Relaxed surfaces of NiPt3 (Pm-3m)

Miller indices refer to the conventional cell with roughly a = 3.9 Å. A slab's termination, or an adsorbate's site, needn't be the most stable one. Unless it was free, the lattice is the bulk crystal's, which may come from another functional.

A (111) slab with F added as an adsorbate (FNi12Pt36, net moment 0.3 μB), relaxed in r2SCAN with the first 24 atoms held:
49
Lattice="0 9.4324 0 -8.1687 4.7162 0 0 0 20.8897" pbc="T T F"
Pt -1.376 0.794 5.875
Ni -5.446 3.144 5.882
Pt -2.723 3.128 5.875
Ni 0 3.144 5.882
Pt -6.793 5.511 5.875
Pt -4.099 5.511 5.875
Pt -1.347 5.511 5.875
Pt -5.446 7.844 5.875
Pt 0 7.844 5.875
Ni -2.723 7.86 5.882
Pt -6.822 10.227 5.875
Pt -4.07 10.227 5.875
Ni -2.723 1.572 8.019
Ni -5.446 6.288 8.019
Ni 0 6.288 8.019
Pt 0 1.566 8.106
Pt -6.812 3.933 8.106
Pt -4.079 3.933 8.106
Pt -1.366 3.933 8.106
Pt -2.723 6.282 8.106
Pt -6.802 8.649 8.106
Pt -4.089 8.649 8.106
Pt -1.356 8.649 8.106
Pt -5.446 10.999 8.106
Pt -1.367 2.344 10.279
Pt -5.457 4.705 10.298
Pt 0 4.692 10.308
Pt -1.352 7.049 10.275
Pt -6.802 7.061 10.279
Pt -4.092 7.06 10.272
Pt -2.711 9.421 10.298
Ni 0 9.417 10.346
Pt -6.816 11.765 10.275
Pt -4.077 11.777 10.272
Ni -2.722 4.708 10.353
Ni -5.447 9.424 10.353
Pt -2.758 3.163 12.491
Pt -6.768 5.439 12.484
Pt -4.047 5.506 12.518
Pt -1.379 5.486 12.523
Ni -2.723 7.837 12.515
Pt 0 7.849 12.506
Pt -5.411 7.879 12.491
Pt -6.789 10.202 12.523
Pt -4.122 10.223 12.518
Pt -1.401 10.155 12.484
Ni -5.445 12.553 12.515
Ni 0 3.192 12.562
F 0 1.969 14.053
